Relaxed structures: amorphous SiO2/HfO2 with an oxide layer of 75% Tb and 25% Th

Each slab has the added oxide between SiO2 below and HfO2 above. Learned potentials melted, quenched and relaxed it. DFT then relaxed only its middle, for up to 12 steps.

A slab (Hf24O109Si24Tb6Th2), relaxed in r2SCAN:
165
Lattice="10.5 0 0 0 10.5 0 0 0 29" pbc="T T F"
O 3.78 10.468 5.017
O 1.109 0.936 5.096
O 9.047 0.356 5.306
O 6.567 9.819 5.276
O 8.426 7.992 5.434
Si 2.573 0.771 5.776
Si 8.095 9.594 5.808
Si 10.237 1.318 5.931
O 10.096 2.97 5.941
O 6.473 6.124 5.933
Si 5.128 10.182 5.941
O 3.135 2.263 6.115
O 8.878 5.301 6.18
Si 7.968 6.648 6.29
O 5.051 3.951 6.46
O 5.435 1.147 6.623
O 4.681 8.892 6.826
Si 4.541 2.48 6.911
Si 9.962 4.317 6.903
Si 5.628 5.337 7.083
O 0.673 5.413 7.182
O 2.347 10.496 7.212
O 8.275 9.634 7.42
O 10.433 0.871 7.485
O 2.32 7.533 7.601
O 4.578 6.407 7.691
Si 3.906 7.888 7.84
O 7.896 7.128 7.859
Si 0.96 6.769 8.076
O 10.276 7.886 8.064
Si 1.273 0.52 8.316
O 9.624 3.639 8.35
O 6.603 4.826 8.282
Si 8.754 8.41 8.372
O 4.354 2.448 8.517
O 1.347 2.021 9.016
O 4.127 8.389 9.336
Si 10.43 2.768 9.468
O 2.766 4.451 9.486
O 1.174 6.361 9.639
O 1.248 9.975 9.562
Si 3.908 3.33 9.787
Si 6.608 4.689 9.949
O 8.485 8.674 9.918
O 9.402 1.725 10.093
O 5.144 4.148 10.335
O 7.729 3.663 10.438
Si 1.55 4.967 10.439
O 0.4 3.873 10.585
O 6.903 1.153 10.883
O 6.619 6.016 10.932
Tb 3.216 7.348 10.945
O 3.375 2.474 11.012
Si 8.121 2.179 11.069
Si 1.085 9.959 11.196
Si 9.075 8.526 11.453
Tb 6.02 9.864 11.531
O 10.056 9.823 11.639
O 3.898 10.382 11.617
O 1.525 0.872 11.895
O 2.025 5.554 11.855
O 9.808 7.179 11.874
O 1.893 8.737 11.896
Si 3.14 1.253 11.975
O 4.987 7.669 12.133
O 7.817 8.939 12.344
Si 5.985 6.373 12.432
O 8.716 2.27 12.539
O 4.975 5.237 13.111
O 3.48 1.474 13.512
Th 0.39 6.175 13.646
O 7.056 6.668 13.559
Tb 3.258 9.5 13.823
O 5.705 9.846 13.862
Tb 10.106 1.525 13.972
O 9.104 5.058 14.319
Tb 7.778 8.505 14.501
Si 4.983 5.04 14.744
O 2.038 7.812 14.662
O 9.854 7.768 14.786
O 1.461 0.057 14.896
O 1.124 2.927 14.93
O 9.156 10.275 15.061
O 6.471 4.568 15.207
O 3.905 4.022 15.353
Si 7.928 5.242 15.402
Si 5.66 10.366 15.44
O 4.55 6.507 15.454
Th 3.026 1.983 15.668
O 9.291 2.408 15.75
O 4.061 10.35 15.745
O 1.113 5.502 15.795
Hf 0.263 9.219 15.787
O 6.458 1.151 15.854
O 7.629 6.724 16.16
O 6.351 9.063 16.218
Hf 2.456 6.852 16.419
Hf 0.071 3.665 16.604
O 8.663 4.661 16.77
Hf 5.711 7.29 17.002
Tb 8.356 0.986 17.072
O 1.177 8.106 17.289
O 1.893 2.858 17.527
O 3.976 8.175 17.581
O 9.767 9.694 17.567
O 4.41 2.287 17.887
O 5.071 5.4 17.886
O 2.543 5.756 18.15
O 10.04 2.347 18.252
Hf 8.661 6.077 18.268
Hf 3.464 3.982 18.414
O 10.46 5.108 18.375
O 6.912 7.231 18.64
O 7.178 1.324 18.871
O 1.913 10.455 19.009
Hf 0.291 9.134 19.236
Hf 0.958 1.829 19.419
O 7.709 4.884 19.417
Hf 3.51 8.924 19.381
Hf 5.522 1.811 19.491
Hf 5.923 5.728 19.646
Hf 1.204 5.855 19.655
O 9.847 7.234 19.76
O 1.897 7.816 19.796
O 1.958 3.813 19.876
O 4.487 0.168 20.007
O 4.792 3.854 20.021
O 10.087 0.35 20.072
O 4.562 7.311 20.098
O 0.568 2.069 21.677
O 5.821 2.07 21.682
O 0.571 5.565 21.675
O 5.82 5.571 21.683
O 0.57 9.066 21.677
O 5.824 9.066 21.681
O 3.295 2.072 21.879
O 8.541 2.07 21.87
O 3.294 5.573 21.877
O 8.543 5.573 21.87
O 3.293 9.074 21.878
O 8.545 9.07 21.871
Hf 4.409 0.322 22.17
Hf 9.658 0.322 22.158
Hf 4.41 3.824 22.167
Hf 9.658 3.821 22.156
Hf 4.407 7.324 22.169
Hf 9.659 7.321 22.157
Hf 1.822 2.071 23.263
Hf 7.075 2.069 23.264
Hf 1.821 5.569 23.263
Hf 7.077 5.571 23.264
Hf 1.82 9.07 23.264
Hf 7.077 9.068 23.264
O 0.529 0.321 23.632
O 5.783 0.32 23.639
O 0.528 3.822 23.631
O 5.782 3.824 23.64
O 0.528 7.321 23.632
O 5.781 7.326 23.639
O 2.969 0.322 23.694
O 8.224 0.32 23.686
O 2.97 3.821 23.691
O 8.223 3.821 23.683
O 2.967 7.321 23.692
O 8.225 7.319 23.687

A slab (Hf24O109Si24Tb6Th2), relaxed in r2SCAN:
165
Lattice="10.5 0 0 0 10.5 0 0 0 29" pbc="T T F"
O 0.8 4.905 5.027
O 2.121 7.28 5.011
O 3.674 9.359 5.316
O 4.831 1.484 5.421
O 0.813 2.128 5.373
O 10.127 7.461 5.382
O 3.021 3.514 5.488
Si 0.868 6.426 5.595
O 6.137 9.443 5.652
Si 1.425 3.586 5.776
O 0.05 10.174 5.785
Si 4.831 10.38 5.895
Si 3.241 7.932 5.983
Si 4.372 2.923 6.176
O 5.405 4.219 6.161
O 4.287 6.705 6.168
Si 9.913 8.779 6.336
O 6.742 6.724 6.404
Si 0.687 0.964 6.522
Si 6.857 8.357 6.648
O 8.355 8.876 6.566
Si 5.452 5.758 6.774
O 1.055 6.288 7.213
O 2.126 0.716 7.265
O 1.073 3.748 7.351
O 2.691 8.242 7.5
O 4.603 10.493 7.487
O 10.264 1.556 7.746
O 4.023 2.496 7.719
O 0.096 8.623 7.798
Si 3.498 0.993 8.117
Si 1.317 7.613 8.104
O 6.269 8.581 8.133
O 5.309 5.519 8.381
Si 0.381 2.865 8.505
O 9.586 3.827 8.795
O 3.266 0.62 9.638
O 1.419 7.462 9.681
Si 6.38 8.606 9.755
O 0.952 2.383 9.918
Si 5.994 5.519 9.877
O 7.296 4.526 9.97
Si 8.928 4.487 10.091
O 6.529 7.039 10.246
O 5.018 9.232 10.322
O 7.651 9.412 10.415
O 9.472 5.906 10.519
Si 3.828 10.198 10.853
O 4.962 4.997 11.009
O 9.608 0.66 11.101
Si 10.442 2.049 11.156
O 9.309 3.287 11.249
Si 1.751 7.819 11.202
O 2.644 9.173 11.378
Si 8.24 10.372 11.661
O 2.497 6.521 11.794
O 4.185 0.641 12.042
O 7.252 1.001 12.229
Tb 9.067 7.126 12.215
O 0.566 8.12 12.254
O 0.928 2.187 12.401
Si 4.844 4.643 12.615
O 8.579 9.298 12.848
O 5.591 3.23 12.947
O 3.302 4.606 13.168
Th 7.89 3.391 13.33
Si 2.303 5.893 13.28
O 8.356 5.488 13.363
O 5.605 5.816 13.449
O 0.734 5.42 13.574
Tb 5.446 0.873 13.694
Si 0.892 1.93 14.004
Tb 1.872 9.226 13.993
O 0.202 0.473 14.144
O 2.607 7.012 14.411
O 10.331 3.139 14.53
O 3.944 9.76 14.46
O 2.303 1.942 14.705
O 7.836 1.631 14.817
Si 0.362 4.644 14.986
O 6.603 9.636 15.122
O 7.047 3.983 15.344
Th 8.836 10.16 15.277
Hf 6.056 5.782 15.388
O 0.421 8.658 15.58
O 1.726 4.523 15.797
O 5.157 1.583 15.931
O 9.725 5.337 15.923
O 4.577 4.781 16.022
Hf 4.917 9.374 16.128
O 4.991 7.39 16.264
Tb 3.316 2.926 16.377
Hf 6.899 2.365 16.607
Tb 2.944 6.224 16.602
O 2.886 9.894 16.968
O 10.138 0.195 17.122
O 7.372 5.89 17.076
O 7.673 0.627 17.304
Si 8.806 5.12 17.266
Hf 0.973 9.229 17.41
O 8.657 3.522 17.635
O 1.85 7.454 18.013
O 5.863 3.276 18.144
O 2.535 1.926 18.222
O 2.985 4.58 18.166
O 5.284 9.794 18.181
O 9.496 5.668 18.646
O 9.735 8.777 18.723
Hf 3.468 0.198 18.832
Hf 8.888 0.285 18.859
Tb 5.888 5.488 18.981
O 10.24 1.611 19.417
O 4.447 7.117 19.424
O 1.809 9.662 19.425
Hf 2.644 3.381 19.647
Hf 9.377 3.334 19.707
O 7.256 7.11 19.672
O 7.777 1.795 19.793
Hf 5.937 8.645 19.801
Hf 9.385 7.278 19.915
Hf 2.498 7.772 19.896
O 4.24 1.662 20.033
Hf 5.994 2.583 20.017
O 0.754 4.059 20.248
O 4.428 4.284 20.342
O 7.499 4.319 20.291
O 7.64 9.695 20.263
O 4.133 9.475 20.411
O 0.759 7.016 20.457
O 2.452 3.148 21.939
O 5.949 3.15 21.941
O 9.45 3.144 21.943
O 2.451 8.396 21.955
O 5.949 8.397 21.955
O 9.45 8.393 21.953
O 2.451 0.422 22.142
O 5.954 0.422 22.145
O 9.451 0.417 22.147
O 2.45 5.674 22.14
O 5.956 5.674 22.145
O 9.453 5.672 22.14
Hf 0.701 4.559 22.425
Hf 4.202 4.562 22.425
Hf 7.704 4.56 22.428
Hf 0.703 9.808 22.438
Hf 4.202 9.809 22.438
Hf 7.7 9.807 22.44
Hf 2.453 1.898 23.524
Hf 5.952 1.898 23.526
Hf 9.453 1.893 23.527
Hf 2.452 7.141 23.534
Hf 5.954 7.143 23.536
Hf 9.453 7.14 23.534
O 0.705 3.188 23.896
O 4.198 3.19 23.896
O 7.698 3.187 23.898
O 0.702 8.435 23.91
O 4.2 8.435 23.91
O 7.697 8.434 23.912
O 0.702 0.75 23.957
O 7.702 0.749 23.96
O 4.202 0.751 23.955
O 0.701 5.994 23.956
O 4.202 5.995 23.954
O 7.707 5.994 23.959

A slab (Hf24O109Si24Tb6Th2), relaxed in r2SCAN:
165
Lattice="10.5 0 0 0 10.5 0 0 0 29" pbc="T T F"
O 8.537 1.519 5.047
O 7.318 6.586 5.149
O 7.627 9.33 5.083
O 8.149 4.062 5.322
O 9.685 7.836 5.279
O 0.241 3.421 5.39
O 1.026 5.926 5.553
Si 9.214 2.897 5.706
O 5.529 4.662 5.694
Si 8.112 7.9 5.713
Si 7.677 0.293 5.778
O 2.837 4.144 5.941
Si 7.079 5.138 5.883
Si 0.442 7.311 6.132
O 6.146 0.677 6.211
Si 1.261 4.443 6.191
O 1.574 8.473 6.398
Si 4.309 4.074 6.62
O 4.557 2.524 6.932
O 8.451 0.153 7.195
O 9.367 2.627 7.304
O 7.882 7.853 7.334
Si 5.653 1.527 7.53
O 7.405 5.312 7.475
O 10.353 6.924 7.583
O 3.285 7.091 7.695
O 0.984 4.418 7.811
Si 2.449 8.462 7.781
Si 8.473 1.536 8.064
O 7.002 2.208 8.134
O 4.376 4.827 8.054
O 3.362 9.729 8.129
Si 7.291 6.694 8.323
O 5.745 7.101 8.472
Si 4.351 6.326 8.63
O 5.278 0.64 8.8
Si 0.077 7.541 9.077
O 1.5 8.291 9.073
Si 0.689 4.646 9.402
Si 4.009 10.437 9.431
O 8.946 0.937 9.488
O 9.568 8.692 9.645
O 7.899 6.598 9.803
O 0.188 6.137 9.867
O 3.051 1.067 10.071
O 3.813 6.208 10.134
O 10.196 3.551 10.173
O 0.72 0.061 10.305
Si 9.664 10.219 10.27
O 1.891 4.293 10.501
O 4.395 9.405 10.619
Si 1.901 0.709 11.154
Si 7.384 7.184 11.234
O 7.125 8.767 11.221
Si 0.795 3.453 11.424
O 5.914 6.508 11.558
Si 4.278 6.348 11.651
O 9.113 10.215 11.797
O 1.369 2.027 11.89
Si 3.817 9.246 12.146
O 6.637 0.7 12.196
O 3.456 7.638 12.248
O 2.48 10.149 12.224
Si 7.593 9.897 12.319
O 8.229 6.6 12.467
O 6.703 3.315 12.772
O 0.279 4.129 12.787
O 4.15 5.31 12.856
Si 6.123 1.897 13.204
Tb 6.558 5.275 13.446
O 4.795 9.485 13.376
O 4.524 1.963 13.516
O 7.672 9.226 13.79
O 1.365 8.097 14.133
Tb 9.678 7.349 14.162
Si 0.618 4.167 14.4
O 6.806 1.454 14.65
O 2.237 3.884 14.607
Th 2.888 6.58 14.62
O 1.819 0.874 14.837
O 0.583 5.753 14.78
O 5.41 6.808 14.873
Hf 3.176 2.128 15.02
O 10.094 3.397 15.337
O 8.139 5.712 15.313
Th 5.913 9.482 15.305
Tb 1.303 9.555 15.761
O 9.856 8.511 15.903
O 3.5 8.553 15.912
O 5.771 4.175 16.103
O 4.7 1.028 16.151
Hf 6.408 2.209 16.447
Hf 6.542 6.185 16.404
O 7.061 8.116 16.644
O 2.891 6.231 16.923
O 7.496 0.556 17.103
O 2.869 2.54 17.13
Tb 9.366 4.476 17.083
Tb 9.048 7.97 17.83
Tb 3.884 4.457 17.864
O 10.455 6.214 17.899
Hf 3.619 7.988 17.86
O 2.36 9.837 17.865
O 10.363 2.638 18.041
O 5.13 6.497 18.024
O 4.981 9.684 18.033
O 5.171 2.51 18.14
O 7.736 2.982 18.064
O 10.17 9.996 18.085
Hf 3.715 0.95 18.164
O 7.694 5.868 18.189
Hf 8.998 1.16 18.367
O 2.24 4.521 19.34
O 2.241 7.81 19.322
O 7.509 8.243 19.502
Hf 1.053 9.774 19.535
O 2.261 1.184 19.585
Hf 1.045 2.857 19.621
Hf 0.951 6.21 19.581
Hf 6.379 6.498 19.613
Hf 6.248 9.754 19.621
Hf 6.398 2.648 19.655
O 7.56 0.915 19.79
O 5.463 4.536 19.929
O 4.987 1.017 20.048
O 10.333 8.047 20.044
O 10.261 1.042 20.116
O 10.273 4.505 20.143
O 5.016 8.054 20.097
O 0.957 2.778 21.736
O 6.205 2.783 21.715
O 0.956 6.282 21.739
O 6.203 6.287 21.718
O 0.957 9.784 21.737
O 6.202 9.793 21.714
O 3.676 2.785 21.919
O 8.93 2.779 21.923
O 3.673 6.286 21.915
O 8.93 6.283 21.926
O 3.673 9.786 21.917
O 8.929 9.782 21.921
Hf 4.793 1.036 22.198
Hf 10.048 1.031 22.218
Hf 4.791 4.536 22.199
Hf 10.045 4.531 22.22
Hf 4.79 8.037 22.196
Hf 10.046 8.034 22.22
Hf 2.212 2.782 23.318
Hf 7.453 2.781 23.304
Hf 2.212 6.284 23.318
Hf 7.453 6.284 23.305
Hf 2.212 9.784 23.319
Hf 7.453 9.784 23.302
O 0.917 1.035 23.695
O 3.361 1.032 23.735
O 6.16 1.04 23.674
O 8.603 1.03 23.737
O 0.915 4.533 23.695
O 3.359 4.535 23.733
O 6.16 4.538 23.672
O 8.599 4.531 23.736
O 0.916 8.035 23.695
O 3.36 8.034 23.734
O 6.16 8.043 23.668
O 8.6 8.034 23.738

A slab (Hf24O109Si24Tb6Th2), relaxed in r2SCAN:
165
Lattice="10.5 0 0 0 10.5 0 0 0 29" pbc="T T F"
O 0.289 7.352 5.12
O 8.168 8.371 5.118
O 5.524 9.154 5.25
O 7.539 0.433 5.278
O 8.546 5.795 5.327
O 2.95 8.216 5.325
O 7.878 3.098 5.654
Si 9.219 7.242 5.653
Si 7.068 9.426 5.72
O 3.415 0.221 5.98
O 9.895 1.526 6.047
O 10.325 4.081 6.025
Si 1.636 7.568 6.046
Si 4.06 9.236 5.979
Si 8.732 4.411 6.146
Si 8.265 1.59 6.155
O 1.94 2.366 6.173
Si 0.412 2.685 6.59
O 2.099 6.208 6.819
Si 2.875 1.327 7.024
O 1.203 8.597 7.236
O 9.375 7.399 7.27
O 7.112 9.356 7.352
O 4.313 8.902 7.53
O 7.849 1.303 7.734
O 4.19 2.051 7.67
O 8.316 4.594 7.69
Si 10.303 8.498 8.033
O 9.588 9.929 7.984
O 1.874 0.763 8.214
O 0.317 2.795 8.219
O 5.764 4.244 8.219
O 3.12 4.274 8.244
Si 2.657 5.803 8.293
Si 8.041 10.284 8.319
Si 4.426 3.384 8.572
O 3.954 6.67 8.749
Si 7.215 4.658 8.827
Si 4.357 8.221 8.969
Si 0.872 1.597 9.222
O 1.423 5.95 9.339
O 7.27 6.184 9.321
O 10.493 8.155 9.647
O 5.718 8.167 9.81
O 7.652 10.159 9.845
O 3.326 9.016 9.914
O 10.25 0.786 9.987
O 7.535 3.73 10.127
O 4.467 3.376 10.203
Si 0.721 6.878 10.461
Si 6.575 7.004 10.517
O 1.822 2.013 10.555
O 5.535 5.845 11.22
Tb 9.169 9.928 11.221
Si 4.885 4.363 11.417
O 10.17 6.242 11.445
O 1.926 7.415 11.43
Si 2.868 8.745 11.441
O 7.631 7.655 11.533
Si 7.587 3.575 11.729
O 1.836 9.978 11.713
Si 1.699 1.081 11.885
O 8.588 2.327 12.056
O 5.989 3.375 12.193
O 3.672 4.42 12.488
O 3.991 8.55 12.547
O 0.206 1.071 12.608
O 8.113 4.738 12.649
O 2.641 1.572 13.086
Si 9.829 2.358 13.111
Th 8.817 6.689 13.302
O 8.309 10.022 13.322
O 0.384 3.529 13.429
Hf 2.039 4.85 13.672
Tb 4.529 2.375 13.87
O 6.636 1.598 14.23
O 0.854 6.281 14.194
Tb 4.927 7.501 14.187
O 6.96 6.954 14.321
Si 7.974 0.62 14.409
O 9.235 1.767 14.531
O 3.363 6.053 14.92
O 2.666 3.515 14.993
O 9.699 7.808 15.3
O 3.664 0.935 15.513
Th 1.563 1.55 15.471
O 5.183 3.375 15.717
Tb 1.781 7.654 15.665
O 3.87 8.685 15.73
O 7.842 4.159 15.937
O 7.72 0.31 15.983
O 1.109 9.91 16.042
Hf 6.821 2.484 16.194
Si 8.984 7.663 16.671
Tb 3.758 4.66 16.828
O 7.456 7.425 17.124
Hf 3.953 10.11 17.098
O 1.787 3.465 17.421
O 5.63 1.046 17.562
Hf 7.564 5.146 17.602
O 1.971 6.245 17.567
O 9.586 6.343 17.565
O 2.296 0.928 17.735
O 9.807 1.108 17.7
O 9.415 8.9 17.681
O 5.611 5.79 17.765
Tb 7.338 10.042 18.013
O 6.737 3.332 18.14
O 2.525 8.919 18.095
Hf 0.673 10.087 18.114
Hf 0.504 4.771 18.248
O 5.347 8.964 18.191
O 9.194 3.912 18.32
O 4.032 3.403 18.917
Hf 5.88 7.287 19.15
Hf 5.589 2.148 19.3
Hf 9.482 2.175 19.317
Hf 2.382 2.273 19.264
Hf 2.203 7.383 19.305
Hf 9.223 7.561 19.438
O 0.497 8.616 19.57
O 7.601 1.151 19.683
O 0.705 3.404 19.719
O 7.649 6.043 19.668
O 7.581 8.605 19.678
O 0.637 0.859 19.816
O 4.005 0.946 19.824
O 0.565 6.098 19.806
O 4.029 6.624 19.771
O 2.328 2.088 21.447
O 5.825 2.084 21.446
O 9.328 2.082 21.445
O 2.321 7.336 21.441
O 5.827 7.333 21.443
O 9.33 7.333 21.443
O 2.326 4.809 21.637
O 5.828 4.808 21.637
O 9.327 4.804 21.633
O 2.328 10.061 21.638
O 5.827 10.057 21.635
O 9.327 10.057 21.634
Hf 0.578 0.677 21.928
Hf 4.078 0.678 21.93
Hf 7.578 0.675 21.928
Hf 0.576 5.927 21.925
Hf 4.077 5.925 21.925
Hf 7.579 5.924 21.926
Hf 2.326 3.342 23.03
Hf 5.827 3.34 23.029
Hf 9.327 3.34 23.028
Hf 2.325 8.59 23.026
Hf 5.827 8.59 23.025
Hf 9.327 8.589 23.026
O 0.577 2.05 23.401
O 7.577 2.049 23.397
O 4.078 2.05 23.402
O 0.577 7.298 23.399
O 4.073 7.3 23.393
O 7.579 7.299 23.395
O 0.575 4.491 23.455
O 4.076 4.492 23.455
O 7.578 4.491 23.456
O 0.576 9.741 23.455
O 4.077 9.74 23.455
O 7.576 9.74 23.454

A slab (Hf24O109Si24Tb6Th2), relaxed in r2SCAN:
165
Lattice="10.5 0 0 0 10.5 0 0 0 29" pbc="T T F"
O 8.62 4.161 5.097
O 5.714 4.137 5.289
O 0.747 5.16 5.255
O 2.702 7.331 5.382
O 5.277 7.773 5.569
O 3.892 2.138 5.717
O 7.341 6.293 5.706
Si 7.195 4.681 5.767
Si 10.064 4.243 5.916
O 3.81 9.864 5.894
O 3.202 4.806 6.005
Si 2.022 5.938 5.972
Si 4.367 3.67 6.139
Si 3.845 8.242 6.136
O 0.061 2.708 6.266
Si 6.628 7.547 6.422
O 7.486 8.92 6.355
O 9.301 0.423 6.535
Si 3.911 0.792 6.675
Si 8.727 9.537 7.186
O 7.202 4.192 7.305
O 9.757 8.275 7.268
Si 9.943 1.676 7.39
O 9.688 4.899 7.368
O 1.394 6.51 7.354
O 2.667 0.768 7.685
O 5.21 1.019 7.671
O 4.679 3.568 7.729
O 3.847 7.892 7.74
O 6.277 7.185 7.989
Si 0.535 7.675 8.075
Si 8.517 4.153 8.225
O 8.979 2.593 8.341
O 1.433 8.998 8.319
O 0.371 0.977 8.521
O 8.257 10.079 8.636
Si 1.675 0.043 8.722
Si 5.148 2.332 8.657
Si 4.896 7.31 8.847
O 4.327 5.909 9.42
O 10.355 6.98 9.374
O 8.355 5.15 9.544
O 3.845 2.145 9.583
O 6.427 2.421 9.637
Si 8.973 6.618 10.128
O 8.006 7.959 10.097
O 5.133 8.26 10.138
Si 8.162 9.595 10.184
O 1.879 0.03 10.336
O 6.918 0.001 10.765
O 2.12 5.297 10.783
Si 7.084 1.617 10.939
O 8.616 2.11 10.941
Si 3.732 5.474 10.88
Si 3.666 2.534 11.133
O 9.439 9.962 11.104
Tb 0.126 1.468 11.167
O 2.049 2.749 11.317
O 4.342 4.031 11.33
O 10.401 3.777 11.551
O 9.101 6.362 11.71
Si 4.738 8.143 11.734
O 1.105 8.258 11.714
Si 2.021 9.524 11.722
Si 1.423 4.232 11.83
O 4.22 6.606 11.938
O 3.564 9.216 11.946
O 4.144 1.356 12.02
O 6.655 2.23 12.373
Th 8.21 4.193 12.437
O 1.421 0.116 12.832
O 5.888 8.518 12.785
Tb 9.733 8.241 12.856
O 1.887 4.549 13.293
Tb 5.233 1.228 13.829
O 6.964 5.3 13.839
O 9.418 4.444 14.143
O 10.353 6.992 14.352
O 7.821 7.95 14.393
Si 6.271 8.505 14.432
Si 1.826 0.106 14.521
O 2.968 1.278 14.709
O 2.672 9.268 14.845
O 6.244 10.063 14.95
O 5.184 2.895 15.093
Hf 8.574 6.07 15.098
Tb 1.224 5.415 15.155
O 5.16 7.619 15.234
O 0.434 0.278 15.258
Tb 5.28 5.118 15.445
O 3.155 4.272 16.148
O 2.705 6.644 16.288
Hf 3.411 2.353 16.378
O 9.987 5.637 16.483
O 7.12 5.824 16.46
Hf 3.422 8.454 16.527
Tb 0.037 0.282 17.505
Th 6.763 0.448 17.542
O 1.899 1.684 17.501
O 8.652 1.551 17.587
O 4.913 1.966 17.609
O 1.778 9.162 17.58
O 4.939 9.45 17.605
O 8.474 9.388 17.705
O 5.083 4.827 17.867
O 1.428 4.168 17.963
Hf 3.056 5.443 18.088
O 8.515 4.128 18.18
Hf 10.263 5.287 18.416
Hf 7.004 5.514 18.466
O 3.675 7.361 18.557
O 8.854 6.618 18.924
O 1.312 6.511 18.967
O 6.501 7.26 19.27
O 10.463 1.546 19.447
O 6.775 1.815 19.425
Hf 8.687 2.608 19.44
Hf 1.644 2.685 19.45
Hf 1.661 8.391 19.433
Hf 8.391 8.45 19.435
Hf 5.005 2.943 19.477
Hf 5.005 8.593 19.473
O 3.384 1.859 19.818
O 10.324 9.221 19.791
O 3.315 4.401 19.854
O 6.752 9.696 19.869
O 10.297 4.06 20.032
O 6.631 4.314 20.022
O 3.256 9.463 20.052
O 1.525 3.061 21.613
O 5.024 3.067 21.611
O 8.532 3.061 21.613
O 1.529 8.31 21.621
O 5.028 8.315 21.619
O 8.537 8.31 21.622
O 1.524 0.338 21.816
O 5.026 0.34 21.811
O 8.529 0.337 21.815
O 1.527 5.589 21.814
O 5.028 5.593 21.806
O 8.529 5.59 21.811
Hf 3.278 4.478 22.095
Hf 6.777 4.479 22.094
Hf 10.278 4.476 22.099
Hf 3.275 9.727 22.104
Hf 6.776 9.728 22.103
Hf 10.278 9.725 22.107
Hf 1.525 1.816 23.201
Hf 5.025 1.816 23.195
Hf 8.527 1.813 23.199
Hf 1.528 7.061 23.206
Hf 5.03 7.063 23.201
Hf 8.531 7.06 23.204
O 3.276 0.67 23.626
O 6.774 0.67 23.623
O 10.275 0.668 23.629
O 3.275 3.111 23.57
O 6.774 3.11 23.565
O 10.276 3.11 23.575
O 3.281 5.916 23.623
O 6.778 5.917 23.622
O 10.277 5.915 23.627
O 3.277 8.359 23.577
O 6.779 8.358 23.575
O 10.281 8.357 23.584
